Relaxed surfaces of SrZrGe2O7 (P21/c)

Miller indices refer to the conventional cell with roughly a = 7.9 Å, b = 8.2 Å, c = 10.3 Å, beta = 112.0°. A slab's termination, or an adsorbate's site, needn't be the most stable one. Unless it was free, the lattice is the bulk crystal's, which may come from another functional.

A (011) slab (16 Ge, 56 O, 8 Sr and 8 Zr atoms), relaxed in r2SCAN+rVV10 with the first 36 atoms held:
88
Lattice="7.9687 0 0 3.7459 12.5761 0 0 0 28.5468" pbc="T T F"
O 6.992 9.963 11.985
Ge 3.685 2.648 12.195
O 8.717 7.715 12.434
Ge 6.823 2.858 12.455
O 3.177 6.783 12.674
Ge 10.379 8.334 12.689
Zr 6.831 11.911 12.7
Zr 4.958 5.739 12.841
O 5.841 7.556 12.752
Sr 9.154 5.194 12.921
Ge 7.241 8.549 12.946
O 6.659 4.513 13.016
O 3.557 4.109 13.175
Sr 11.027 11.727 13.219
O 3.243 1.369 13.28
O 7.073 1.641 13.656
O 8.532 11.502 13.869
O 5.43 11.268 14.234
O 10.507 9.014 14.312
O 7.405 8.779 14.678
O 5.119 6.064 14.891
O 8.948 6.336 15.266
Sr 4.91 8.554 15.328
O 8.634 3.596 15.372
O 5.532 3.192 15.531
Sr 3.038 2.511 15.626
Ge 8.696 11.732 15.601
Zr 7.234 1.966 15.706
O 6.351 0.149 15.795
Zr 9.107 8.37 15.847
O 1.046 0.922 15.872
Ge 5.558 11.947 15.858
Ge 5.368 4.847 16.092
O 7.22 12.567 16.113
Ge 8.507 5.057 16.352
O 8.946 10.318 16.562
O 5.074 5.459 8.098
O 8.621 4.74 8.354
O 5.249 0.984 8.657
Sr 5.148 3.306 9.146
O 9.787 7.698 9.097
O 0.882 1.356 9.237
O 9.31 10.602 9.236
Ge 8.747 6.275 9.297
O 4.389 10.913 9.316
Ge 5.422 6.524 9.366
O 7.173 7.124 9.431
O 4.714 8.17 9.422
Zr 2.966 9.313 9.54
Sr 6.778 9.726 9.585
Zr 1.23 3.323 9.746
Ge 9.118 12.317 9.793
Ge 4.258 12.484 10.142
O 3.012 2.941 10.587
O 9.349 5.327 10.636
O 5.203 5.524 10.814
O 10.578 12.536 10.83
O 7.773 12.226 10.929
O 8.14 2.979 11.35
O 2.878 9.542 11.542
O 5.35 2.466 11.568
O 5.062 12.269 11.689
O 2.907 8.012 16.858
O 6.842 5.239 16.979
O 5.091 10.739 17.004
O 4.052 4.726 17.196
O 8.164 8.055 17.618
O 6.988 2.181 17.733
O 5.36 7.745 17.716
O 2.842 2.378 17.911
O 9.18 4.764 17.96
Ge 3.71 7.797 18.405
Zr 2.993 4.382 18.801
Ge 6.819 7.964 18.753
Sr 9.159 10.555 18.962
Zr 5.003 10.968 19.006
O 5.018 0.581 19.116
O 11.223 12.112 19.125
Ge 6.769 1.181 19.181
O 3.58 9.368 19.231
Ge 3.445 1.43 19.25
O 3.34 6.349 19.31
O 6.628 9.679 19.31
O 2.404 0.007 19.45
Sr 7.044 4.399 19.401
O 6.943 6.721 19.89
O 3.57 2.965 20.193
O 7.117 2.246 20.449

A (100) slab (16 Ge, 56 O, 8 Sr and 8 Zr atoms), relaxed in r2SCAN+rVV10:
88
Lattice="7.9853 0 0 0 10.4128 0 0 0 29.8987" pbc="T T F"
O 0.53 1.868 7.668
O 3.463 7.074 7.668
O 3.276 2.277 8.683
Ge 1.541 2.713 8.714
O 0.716 7.483 8.683
Ge 2.452 7.919 8.714
O 1.564 4.466 8.972
Sr 4.168 5.194 8.985
O 2.429 9.673 8.972
Sr 7.81 10.4 8.985
O 6.761 4.15 9.525
O 5.217 9.357 9.525
Zr 3.938 0.575 9.571
Zr 0.054 5.782 9.571
O 5.814 1.481 9.849
O 6.164 6.687 9.849
O 1 1.887 10.29
O 2.993 7.093 10.29
Ge 6.044 3.014 10.626
Ge 5.934 8.22 10.626
O 4.559 3.793 11.178
O 7.419 9 11.178
O 3.361 0.906 11.433
O 0.632 6.112 11.433
Ge 1.84 1.777 11.818
Ge 2.152 6.983 11.818
O 6.972 2.788 12.139
O 5.006 7.995 12.139
O 2.092 3.298 12.595
O 1.901 8.504 12.595
O 1.123 0.693 12.952
O 2.869 5.899 12.952
Zr 3.916 4.166 13.13
Zr 0.076 9.373 13.13
O 6.335 0.151 13.42
O 5.643 5.357 13.42
Sr 0.195 4.715 13.492
Sr 3.798 9.921 13.492
Ge 6.39 1.879 13.577
Ge 5.588 7.085 13.577
O 4.696 2.293 13.882
O 7.282 7.499 13.882
O 7.353 2.708 14.754
O 4.625 7.914 14.754
O 3.36 4.312 15.145
O 0.633 9.518 15.145
O 0.703 4.726 16.017
O 3.289 9.933 16.017
Ge 2.397 5.14 16.321
Ge 1.596 10.347 16.321
Sr 4.188 2.305 16.407
Sr 7.79 7.511 16.407
O 1.65 1.662 16.479
O 2.343 6.868 16.479
Zr 7.909 2.853 16.769
Zr 4.069 8.059 16.769
O 6.862 1.12 16.947
O 5.116 6.326 16.947
O 6.084 3.722 17.304
O 5.893 8.928 17.304
O 2.979 4.231 17.76
O 1.014 9.437 17.76
Ge 6.145 0.036 18.081
Ge 5.833 5.242 18.081
O 4.624 0.907 18.466
O 7.354 6.113 18.466
O 0.566 3.226 18.72
O 3.426 8.432 18.72
Ge 2.051 4.005 19.273
Ge 1.942 9.212 19.273
O 4.993 5.133 19.608
O 6.985 10.339 19.608
O 2.172 0.332 20.05
O 1.821 5.538 20.05
Zr 4.047 1.238 20.328
Zr 7.931 6.444 20.328
O 2.769 2.869 20.373
O 1.224 8.075 20.373
Sr 0.175 1.826 20.913
O 5.557 2.553 20.927
Sr 3.817 7.032 20.913
O 6.421 7.759 20.927
Ge 5.534 4.307 21.185
O 7.269 4.742 21.216
Ge 6.444 9.513 21.185
O 4.709 9.949 21.216
O 4.523 5.151 22.231
O 7.455 10.358 22.231

A (12-2) slab (32 Ge, 112 O, 16 Sr and 16 Zr atoms), relaxed in r2SCAN+rVV10 with the first 74 atoms held:
176
Lattice="13.1222 0 0 3.7133 15.1407 0 0 0 28.7669" pbc="T T F"
Zr 9.364 4.903 11.916
O 3.366 0.23 12.021
Zr 2.914 4.876 12.058
O 7.371 5.166 12.131
Sr 10.732 12.173 12.11
O 13.022 13.411 12.129
O 3.072 2.817 12.226
Ge 7.827 13.794 12.323
Ge 12.69 4.332 12.369
Ge 6.019 6.212 12.385
O 4.642 9.506 12.358
Sr 4.405 12.116 12.411
O 12.688 8.154 12.475
O 10.054 6.783 12.564
O 10.971 0.55 12.654
O 4.736 5.233 13.001
O 9.366 14.14 13.092
Sr 15.015 8.808 13.244
O 6.732 12.769 13.181
Ge 3.017 1.451 13.286
Ge 11.593 7.129 13.332
O 14.778 11.418 13.297
Ge 13.401 14.712 13.27
O 12.634 2.965 13.429
O 8.336 0.617 13.525
O 6.398 7.512 13.526
Sr 8.688 8.75 13.545
Zr 12.792 0.907 13.597
O 12.341 5.553 13.634
Zr 6.342 0.88 13.739
O 9.487 4.228 13.923
Ge 5.329 8.91 13.87
O 2.241 4.815 13.964
O 3.478 13.976 13.953
O 1.665 1.062 14.302
O 4.381 1.544 14.402
O 6.835 2.779 14.404
O 6.597 9.978 14.363
O 9.051 11.213 14.365
O 11.767 11.695 14.465
O 11.191 7.942 14.803
O 3.945 8.529 14.843
O 13.668 13.922 14.814
Ge 8.103 3.848 14.897
Zr 7.089 11.878 15.027
O 14.214 7.205 15.133
Sr 4.743 4.007 15.222
O 7.034 5.245 15.241
Zr 13.762 11.85 15.17
O 5.096 12.14 15.242
O 13.92 9.792 15.338
Ge 1.839 5.628 15.435
O 11.776 1.34 15.47
Sr 11.539 3.949 15.523
Ge 10.415 11.306 15.481
Ge 3.745 13.186 15.497
O 10.413 15.129 15.586
O 7.779 13.757 15.675
O 8.696 7.524 15.766
O 15.583 12.208 16.113
O 3.378 5.974 16.203
O 13.867 4.603 16.292
Sr 9.027 0.642 16.356
O 8.79 3.251 16.408
Ge 7.413 6.545 16.382
Ge 13.864 8.426 16.398
Ge 9.318 14.104 16.444
O 10.36 9.94 16.541
O 6.061 7.591 16.636
O 4.123 14.487 16.638
Sr 2.7 0.584 16.657
Zr 10.517 7.881 16.709
O 10.066 12.527 16.745
Zr 4.068 7.854 16.851
O 4.867 5.69 7.875
O 11.089 5.481 7.955
O 10.205 14.277 8.046
O 2.331 3.927 8.232
O 3.909 12.715 8.242
O 6.957 12.975 8.444
Ge 3.424 5.195 8.598
O 9.546 8.108 8.623
O 13.37 13.771 8.595
O 9.153 10.905 8.787
Sr 13.313 5.043 8.859
O 2.179 6.544 8.913
Ge 10.371 6.561 9.045
Zr 8.968 12.852 8.976
Zr 15.319 13.416 9.009
Ge 11.68 14.224 9.048
O 1.881 1.061 9.201
Ge 5.431 12.601 9.165
Sr 6.667 5.227 9.305
O 6.362 2.838 9.404
O 12.239 0.043 9.512
O 3.932 8.69 9.545
Ge 9.141 9.424 9.723
Sr 3.862 2.222 9.816
O 8.341 0.631 9.889
O 11.831 7.206 9.9
O 10.975 12.918 9.962
O 9.151 5.774 10.056
Ge 2.57 7.759 10.107
O 5.424 11.12 10.109
Ge 0.829 0.261 10.212
O 3.917 4.694 10.299
O 14.365 8.884 10.329
Zr 5.559 9.125 10.548
O 4.987 13.695 10.546
Sr 10.698 1.76 10.577
Ge 7.335 2.027 10.559
O 7.623 9.189 10.567
Zr 12.379 8.932 10.694
O 15.32 12.411 10.735
O 5.77 7.071 10.89
O 8.37 12.988 10.872
O 10.387 9.625 10.978
O 8.718 2.994 11.125
O 11.281 4.143 11.325
O 14.018 4.705 11.336
O 12.798 10.897 11.293
O 0.341 0.985 11.712
O 2.73 7.006 11.699
O 6.236 1.431 11.772
Ge 14.017 11.976 11.819
Ge 12.537 0.782 16.948
O 7.196 11.327 16.995
O 10.701 5.752 17.067
O 13.091 11.772 17.054
O 12.536 8.052 17.43
O 2.151 8.615 17.442
O 0.634 1.86 17.473
O 4.714 9.763 17.642
O 3.045 3.132 17.789
O 7.662 5.687 17.877
O 8.775 14.91 17.895
O 11.234 0.347 18.032
Zr 1.053 3.825 18.073
O 5.809 3.568 18.199
Zr 7.873 3.632 18.219
Ge 6.096 10.73 18.208
Sr 2.734 10.997 18.19
O 12.158 14.203 18.221
O 12.189 3.874 18.438
O 9.515 8.064 18.468
Ge 12.602 12.497 18.555
O 8.008 1.637 18.657
Ge 10.861 4.998 18.66
O 4.281 6.983 18.71
O 6.17 14.98 18.805
O 1.601 5.551 18.867
O 5.091 12.126 18.877
Ge 4.291 3.333 19.044
Sr 9.57 10.536 18.951
O 9.5 4.067 19.222
O 14.315 12.714 19.255
O 7.07 9.919 19.362
Sr 6.765 7.53 19.462
Ge 8.001 0.156 19.601
O 11.551 11.696 19.566
Ge 3.061 6.196 19.721
Ge 5.466 13.674 19.719
Zr 14.948 14.482 19.758
Zr 8.177 15.046 19.79
O 11.253 6.213 19.854
Sr 13.241 7.714 19.908
O 4.279 1.853 19.98
O 3.886 4.65 20.143
Ge 10.008 7.563 20.168
O 3.775 14.127 20.172
O 10.188 14.923 20.323
O 9.523 0.042 20.525
O 11.1 8.831 20.535
O 6.94 13.621 20.721
O 2.343 7.276 20.811
O 8.565 7.067 20.892

A (110) slab (16 Ge, 56 O, 8 Sr and 8 Zr atoms), relaxed in r2SCAN+rVV10 with the first 32 atoms held:
88
Lattice="10.4128 0 0 -2.8667 10.9109 0 0 0 27.0432" pbc="T T F"
O 0.112 1.927 11.286
Ge 1.836 2.038 11.444
Sr 2.342 5.59 12.064
O 4.29 7.317 12.122
Zr 8.087 5.841 12.184
Zr 9.345 0.46 12.263
O 7.468 1.558 12.303
Sr 4.677 0.561 12.522
Ge -1.149 9.069 12.529
Ge 4.057 9.011 12.583
O -2.254 10.373 12.784
O 2.67 2.087 12.959
O 6.407 5.25 13.142
O 5.556 9.701 13.096
O -1.951 7.653 13.185
O 0.349 9.532 13.253
O 9.01 4.891 13.79
O 3.803 4.722 13.947
O 0.897 6.77 13.858
O 2.952 9.173 13.902
O 9.556 1.425 14.084
O 1.2 4.05 14.259
Sr 7.548 2.951 14.522
Ge 0.095 5.354 14.514
Ge 5.302 5.412 14.46
O 4.757 1.954 14.74
Zr 2.881 3.053 14.78
O 5.069 7.106 14.921
Zr 1.272 8.582 14.86
Sr 7.017 8.833 14.98
Ge -0.023 1.474 15.599
O 1.701 1.585 15.757
O 6.349 10.62 7.658
O 3.772 2.094 8.242
O 1.418 0.284 8.491
Ge 3.045 0.522 8.789
O -0.761 6.631 8.754
O 1.141 9.993 8.812
O 3.719 10.767 8.769
Ge 8.266 0.28 8.913
Sr 7.791 9.143 8.864
O 8.121 2.066 9.384
O 4.541 7.952 9.357
Zr 2.854 9.142 9.478
Sr -0.513 4.056 9.575
Zr 4.02 3.286 9.777
O 4.435 5.232 10.189
Ge -0.02 7.225 10.171
O 1.715 7.465 10.256
O 6.111 10.562 10.441
O 3.121 1.144 10.578
O 2.148 3.596 10.574
Ge 5.134 6.835 10.552
O 5.498 2.497 10.795
O 6.85 6.869 10.759
O -0.896 8.697 10.799
Ge 7.249 2.529 10.857
O 7.955 4.102 11.028
O -0.332 5.87 11.328
O 3.188 9.848 11.316
O 6.171 4.575 15.727
O -0.722 8.553 15.715
O 1.404 10.321 16.015
Ge 4.977 0.983 16.186
O 6.728 1.015 16.249
O -0.158 5.726 16.244
O 2.509 7.554 16.284
O 9.104 2.369 16.465
Ge 4.225 7.588 16.491
O 7.211 10.827 16.469
O 3.248 3.861 16.603
O 7.644 6.958 16.788
Ge -1.034 7.198 16.872
O 4.924 9.191 16.854
Zr 8.206 0.226 17.266
Sr -0.541 10.367 17.468
Zr 6.505 5.281 17.565
O 4.105 1.446 17.659
O 4.817 6.472 17.686
Ge 3.96 3.233 18.13
O 8.218 4.43 18.231
Sr 1.568 5.28 18.179
Ge 9.181 2.99 18.254
O 5.64 3.656 18.275
O -0.293 7.792 18.289
O 0.395 3.228 18.552
O 8.453 1.418 18.801
O 3.01 3.803 19.386

A (121) slab (32 Ge, 112 O, 16 Sr and 16 Zr atoms), relaxed in r2SCAN+rVV10 with the first 94 atoms held:
176
Lattice="13.2662 0 0 -3.3865 14.8378 0 0 0 30.1652" pbc="T T F"
O 8.501 3.242 11.907
Zr 2.098 5.79 11.873
O 6.644 10.993 11.882
O 10.725 1.146 11.976
O 9.195 8.233 12.002
Ge -2.849 12.501 12.013
Zr 0.476 13.436 12.011
O 5.866 8.353 12.238
O 3.197 3.972 12.337
Sr 6.757 13.497 12.398
O 1.917 12.112 12.518
O 0.541 4.626 12.588
O 3.832 10.104 12.592
O 5.694 2.864 12.728
Ge 12.093 4.408 12.672
O -1.228 12.397 12.678
O 7.737 0.348 12.829
O 9.184 13.138 13.043
O 10.989 5.604 13.273
O 5.276 5.735 13.332
Sr 1.413 2.346 13.359
Ge 4.623 4.066 13.372
O 1.152 9.454 13.383
Zr 5.731 9.976 13.437
Ge 2.413 10.697 13.378
Ge 10.89 1.658 13.647
Zr 7.573 2.38 13.587
O 12.151 2.902 13.641
O 8.027 6.62 13.693
Ge 8.68 8.289 13.653
Sr -1.376 10.009 13.665
O 2.314 6.752 13.751
O 0.732 14.056 13.982
O 5.566 12.007 14.196
O 7.609 9.492 14.297
O -2.122 14.797 14.347
O 9.471 2.252 14.432
O -0.504 7.73 14.436
Ge 1.21 7.947 14.353
O 11.386 0.244 14.506
Sr 3.159 13.696 14.626
O 10.106 8.384 14.688
O 7.437 4.002 14.787
O 4.108 4.123 15.022
O 2.578 11.21 15.048
Zr 9.441 13.757 15.014
Ge -0.501 14.692 15.011
O 6.659 1.362 15.143
O 4.802 9.113 15.117
Ge 7.881 5.631 15.154
Zr 11.205 6.566 15.152
O 3.329 1.483 15.379
Sr 4.221 6.627 15.539
O -2.726 11.939 15.478
O 1.296 3.233 15.733
O -0.619 5.241 15.659
O 7.884 12.593 15.729
O 9.502 5.526 15.819
Ge 6.17 12.376 15.813
O -0.229 10.831 15.868
O 1.814 8.315 15.969
O 6.648 6.267 16.184
O 5.066 13.571 16.414
O 11.882 2.583 16.524
Ge -0.124 3.827 16.519
Sr 8.756 10.314 16.5
Ge -1.3 12.034 16.512
O -0.647 13.703 16.472
Zr 3.194 3.106 16.578
Zr 1.649 10.347 16.728
Ge 6.144 1.419 16.794
Sr 9.353 3.139 16.806
Ge 4.967 9.626 16.787
O 6.228 10.869 16.782
O 2.104 14.588 16.834
O 9.657 14.719 16.892
O 11.462 7.185 17.122
O 3.03 5.137 17.337
O 5.072 2.621 17.438
Ge 11.94 1.077 17.493
O 8.608 7.926 17.487
O 10.226 0.86 17.577
O 5.463 8.211 17.647
O 3.548 10.219 17.573
O 7.569 1.514 17.829
Sr 0.623 6.826 17.767
O 1.514 11.969 17.927
O 0.042 4.339 18.189
Zr 6.904 6.887 18.154
Ge 10.229 7.822 18.152
O -1.815 12.09 18.163
O 2.265 2.243 18.258
O 0.736 9.33 18.284
Zr 5.282 14.533 18.292
O 0.217 11.537 7.673
O 9.307 12.804 7.743
O 6.274 13.272 7.96
Sr -1.601 13.093 8.212
Ge 8 13.489 8.564
O 2.961 11.598 9.007
Zr 4.861 12.419 9.024
O 2.328 0.554 9.105
Ge 1.146 11.367 9.072
O 11.769 0.231 9.206
O 8.186 4.304 9.35
O -1.609 8.24 9.374
O 5.648 10.642 9.447
O 9.723 1.937 9.553
O 8.455 9.738 9.661
O 1.182 9.627 9.778
Ge 8.364 2.843 10.145
O 7.594 12.561 10.105
O 7.023 1.574 10.201
O 0.354 12.448 10.219
Zr 11.526 1.889 10.334
Ge -0.115 8.485 10.325
Sr 3.664 9.189 10.347
Ge 7.258 10.821 10.264
Ge 1.448 0.409 10.572
Sr 4.434 1.924 10.621
Zr 10.216 9.193 10.568
O -2.618 13.561 10.595
O 4.725 13.632 10.595
O 6.567 5.991 10.762
O 0.901 7.116 10.883
O 0.308 1.632 11.065
O 11.542 3.856 11.09
Ge 7.112 0.114 11.202
O 3.769 6.758 11.188
Sr 8.831 5.607 11.292
O 2.022 14.651 11.261
O -1.11 9.234 11.551
O 10.025 10.881 11.579
O 2.756 0.485 11.807
Ge 5.486 6.687 11.817
Ge 1.894 13.636 18.348
O 8.01 5 18.358
O 10.621 9.442 18.586
O 8.49 11.089 18.615
O 5.358 5.671 18.904
Sr -1.451 14.716 18.873
Ge 3.655 5.371 18.963
O 3.611 13.564 18.977
O 12.49 1.63 19.075
O 10.459 3.853 19.1
O 6.479 13.207 19.282
O 0.813 14.332 19.404
Sr 6.332 3.561 19.545
Ge 9.319 5.076 19.593
O 2.655 6.691 19.571
O 9.998 6.762 19.57
Zr 10.43 11.13 19.597
Zr -0.759 3.596 19.831
Sr 3.716 11.134 19.818
Ge 7.495 11.837 19.841
O 7.026 7.875 19.946
Ge 0.122 9.502 19.901
Ge 2.403 2.643 20.02
O 3.744 3.911 19.965
O -0.213 7.762 20.06
O 6.198 10.696 20.387
O -1.075 10.584 20.504
O 1.044 3.548 20.612
O 1.732 9.681 20.718
O 2.581 1.181 20.815
O 8.989 12.083 20.791
O -1.003 5.254 20.959
O 8.438 4.931 21.06
Zr 2.519 7.903 21.141
Ge 6.234 8.956 21.093
O 4.419 8.725 21.158
Ge -0.62 6.834 21.601
Sr 8.981 7.23 21.953
O 1.106 7.05 22.206
O 11.34 7.519 22.422
O 7.163 8.786 22.492

A (112) slab (32 Ge, 112 O, 16 Sr and 16 Zr atoms), relaxed in r2SCAN+rVV10 with the first 64 atoms held:
176
Lattice="11.2812 0 0 2.6226 16.9857 0 0 0 28.0497" pbc="T T F"
O 6.439 5.534 11.844
Ge 1.191 7.209 11.772
O 5.285 14.069 11.789
O 10.88 6.405 11.946
O 10.292 9.478 11.92
O 7.584 10.041 11.867
O 2.474 6.017 11.986
O 0.044 0.164 12.097
Ge 8.673 15.268 12.074
Sr 3.268 12.493 12.173
Sr 4.693 1.45 12.65
O 7.917 13.779 12.726
Ge 13.192 15.661 12.749
O 5.487 7.926 12.838
O 8.951 4.465 12.903
O 8.363 7.538 12.877
O 11.658 3.902 12.956
O 1.522 8.409 12.979
O 5.299 16.86 13.034
Ge 6.771 6.734 13.052
Ge 10.492 5.195 13.179
Zr 5.927 10.031 13.164
Zr 11.683 10.198 13.199
Ge 6.22 13.641 13.212
O 6.679 2.924 13.31
O 3.188 3.383 13.31
O 8.966 16.499 13.26
O 10.303 11.742 13.403
Sr 10.151 1.91 13.63
O 5.782 12.008 13.566
O 11.946 16.474 13.632
O 3.014 14.9 13.897
O 1.941 11.402 14.153
Sr 3.463 7.406 14.419
O 4.29 9.828 14.418
O 10.454 14.294 14.484
O 5.933 14.56 14.647
O 10.426 5.934 14.74
O 6.935 6.393 14.74
O 7.27 9.803 14.79
Ge 10.017 12.661 14.838
Ge 3.121 4.122 14.87
Zr 4.553 16.104 14.851
Zr 10.31 16.271 14.886
Ge 6.843 2.582 14.998
O 10.937 9.442 15.016
O 0.81 0.907 15.071
O 4.663 4.852 15.147
O 1.955 5.414 15.094
O 8.126 1.39 15.212
O 5.251 1.778 15.172
Ge 3.044 10.641 15.301
O 8.319 12.523 15.323
Sr 8.921 7.866 15.4
Sr 12.968 13.809 15.877
O 2.288 9.152 15.953
Ge 7.563 11.034 15.975
O 2.734 2.912 16.104
O 11.14 3.299 16.064
O 5.945 16.824 16.13
O 7.174 3.782 16.206
O 8.652 16.261 16.183
Ge 1.142 2.107 16.278
O 10.951 12.234 16.26
O 1.082 2.827 7.478
O 11.73 7.484 7.539
O 9.767 4.224 7.967
O 7.994 6.255 8.016
O 7.769 10.139 8.135
Sr 2.34 1.003 8.275
O 9.53 14.975 8.278
O 6.502 16.004 8.296
O 4.478 2.075 8.403
Zr 1.532 8.611 8.486
Sr 5.993 0.175 8.601
Ge 11.159 3.232 8.576
Ge 8.01 4.392 8.643
Zr 7.643 8.063 8.608
O 12.123 10.441 8.618
O 12.8 14.903 8.569
O 5.131 10.839 8.69
Ge 6.772 11.384 8.745
O 7.84 2.532 8.77
O 6.124 4.584 8.818
O 4.349 14.111 9.018
O 10.576 1.673 9.249
O 3.506 8.511 9.239
Sr 10.499 6.186 9.326
Ge 5.021 3.298 9.461
O 7.204 12.812 9.506
Ge 2.727 14.205 9.529
Zr 10.912 14.846 9.458
O 6.041 8.308 9.701
O 2.546 12.441 9.747
O 10.926 12.694 9.696
O 10.876 16.925 9.727
Ge 8.925 1.526 9.809
Zr 6.05 14.934 9.777
Ge 4.735 9.55 9.861
Ge 12.263 11.636 9.861
O 11.865 4.164 9.987
O 8.886 8.069 10.083
O 3.67 4.173 10.244
O 8.558 4.821 10.247
O 12.253 7.771 10.173
O 4.612 16.4 10.197
Sr 4.571 6.344 10.531
O 5.904 2.607 10.823
O 7.588 15.978 10.898
O 2.195 1.916 11.16
Sr 9.186 12.142 11.292
O 13.249 14.549 11.33
O 4.655 10.292 11.416
O 10.053 14.536 11.36
O 8.831 2.087 11.459
Zr 1.969 3.894 11.536
O 12.475 11.066 11.506
Ge 1.735 0.301 11.636
Zr 7.557 3.717 11.649
Ge 8.768 8.759 11.705
Ge 4.846 0.557 16.345
Zr 6.056 5.599 16.401
Ge 11.879 9.016 16.413
Zr 11.644 5.422 16.514
O 3.761 15.236 16.543
O 4.782 7.23 16.591
O 11.581 16.01 16.634
O 2.987 11.753 16.719
O 6.184 11.766 16.689
Sr 7.05 14.16 16.758
O 11.419 7.4 16.89
O 7.71 6.71 17.227
O 8.649 10.324 17.152
Sr 9.042 2.972 17.519
O 5.055 4.495 17.802
O 9.944 5.143 17.806
O 1.361 1.546 17.877
O 11.624 9.903 17.852
O 4.728 1.247 17.967
O 1.749 5.153 18.063
Ge 4.688 7.791 18.241
Ge 3.973 14.666 18.189
Ge 11.501 16.752 18.188
O 7.573 1.008 18.349
O 5.361 9.377 18.323
Zr 10.187 11.368 18.273
O 2.409 13.861 18.303
O 5.31 13.608 18.353
Ge 2.228 12.097 18.52
O 9.032 13.49 18.543
Ge 8.592 6.018 18.589
Zr 5.324 11.456 18.592
Sr 3.114 3.13 18.724
O 10.107 0.805 18.811
O 3.037 7.643 18.801
O 11.887 12.191 19.032
O 7.489 4.732 19.232
O 5.774 6.785 19.28
Ge 9.464 14.918 19.305
Zr 5.97 1.254 19.442
Ge 5.604 4.924 19.407
Sr 7.621 9.142 19.448
O 11.105 15.463 19.36
O 4.113 15.861 19.431
Ge 2.455 6.085 19.473
O 3.437 11.4 19.48
Zr 0.8 0.705 19.564
O 9.135 7.242 19.647
Sr 11.274 8.313 19.774
O 9.734 10.298 19.754
O 6.707 11.327 19.771
O 8.467 16.163 19.915
O 5.62 3.062 20.034
O 3.847 5.092 20.083
O 1.883 1.833 20.511
O 1.25 6.49 20.572

A (111) slab (24 Ge, 84 O, 12 Sr and 12 Zr atoms), relaxed in r2SCAN+rVV10 with the first 74 atoms held:
132
Lattice="11.2812 0 0 -3.0063 12.7732 0 0 0 31.4307" pbc="T T F"
O 4.948 1.959 11.99
Ge 6.771 9.937 12.104
Ge 1.742 3.35 12.335
O 8.951 7.704 12.534
O 7.297 0.503 12.644
Ge -0.789 8.48 12.617
O 0.377 7.173 12.727
O 0.044 3.339 12.84
O 10.276 0.572 13.011
Sr 4.693 4.723 13.05
O 3.188 6.76 13.201
O 2.662 0.28 13.321
Ge 6.051 1.512 13.293
O 6.679 6.316 13.316
Sr 3.463 10.933 13.258
Ge 10.569 2.063 13.847
O 2.676 3.296 13.82
O 6.935 10.033 13.824
Sr -1.131 5.416 13.883
O -0.855 9.589 13.94
O 6.344 3.003 14.13
Sr -2.361 11.626 14.09
O 5.294 0.237 14.3
O 1.955 9.176 14.413
O 9.323 3.073 14.496
Ge 3.121 7.869 14.524
O 4.663 8.645 14.607
Ge 3.597 0.226 14.805
Ge 6.843 6.412 15.036
O 0.391 1.617 15.15
O 5.251 5.678 15.408
O 0.81 4.809 15.529
O 8.126 5.312 15.544
O 4.674 11.21 15.47
O 0.153 11.508 15.56
Zr 0.298 9.494 15.67
Zr 6.055 9.664 15.662
Zr 1.93 3.023 15.768
Zr 7.687 3.194 15.76
O 7.831 1.179 15.871
O -0.142 7.375 15.886
O 7.174 7.878 15.901
O 3.311 1.477 15.961
O 2.734 7.01 16.023
O 7.594 11.07 16.281
Ge 1.142 6.276 16.395
Ge 4.388 12.461 16.626
O 3.322 4.042 16.824
Ge 4.863 4.818 16.907
O -1.339 9.614 16.935
O 6.03 3.511 17.017
O 2.69 12.451 17.13
Sr 10.345 1.062 17.341
O 1.641 9.684 17.301
O 8.84 3.098 17.491
Sr 9.115 7.271 17.548
O 1.05 2.654 17.607
O 5.308 9.391 17.611
Ge 8.697 10.624 17.584
O 1.306 6.371 18.114
Ge 1.934 11.175 18.137
O 5.322 12.407 18.11
Sr 4.522 1.754 18.173
O 4.797 5.927 18.23
Sr 3.292 7.964 18.38
O -2.292 12.115 18.42
O 7.94 9.348 18.591
O 7.607 5.514 18.704
Ge 8.774 4.207 18.814
O 0.688 12.184 18.786
O -0.966 4.983 18.897
Ge 6.243 9.337 19.095
Ge 1.214 2.75 19.326
O 3.037 10.728 19.44
O -1.248 6.612 8.042
O 0.885 4.293 8.137
Sr -0.843 8.892 8.499
Ge -0.196 5.474 8.734
O 8.71 10.47 8.867
O 1.137 10.129 8.974
Sr 0.392 2.315 9.234
O 9.978 4.128 9.504
O 0.704 6.514 9.939
O 10.505 0.129 10.098
Ge -2.566 11.556 10.146
O 7.12 5.003 10.404
O -1.019 12.389 10.405
Ge 8.636 4.06 10.619
Ge 1.27 10.041 10.646
O 8.63 2.328 10.972
O -0.37 9.349 11.142
O 2.018 2.115 11.159
O 6.587 8.42 11.284
O 2.404 8.866 11.345
Zr 8.986 0.396 11.466
Zr 3.391 0.51 11.491
Zr 1.858 6.874 11.47
O 1.551 11.58 11.537
O 2.307 4.837 11.628
Zr 7.566 6.657 11.576
O 8.316 10.794 11.74
O 5.536 11.133 11.68
O 9.089 5.176 11.892
O -1.104 7.512 19.538
O -0.331 1.893 19.691
O 2.449 1.554 19.751
O 5.678 7.85 19.803
O 6.434 1.107 19.894
Zr 0.418 6.031 19.855
Zr 4.594 12.177 19.94
Zr 6.126 5.813 19.96
Zr -1.001 12.291 19.965
O 5.58 3.821 20.086
O 1.398 4.267 20.146
O 8.355 3.338 20.288
O 5.967 10.572 20.272
O -0.645 10.36 20.459
Ge 6.715 2.646 20.784
Ge -0.651 8.627 20.811
O 9.004 0.298 21.025
O 0.865 7.684 21.027
Ge 10.551 1.131 21.285
O -2.52 12.559 21.333
O 7.281 6.173 21.492
O -1.994 8.56 21.927
Sr 7.593 10.372 22.197
O 6.848 2.558 22.456
O 10.556 2.217 22.564
Ge 8.181 7.214 22.697
Sr 8.828 3.796 22.932
O 7.1 8.395 23.294
O 9.233 6.075 23.388
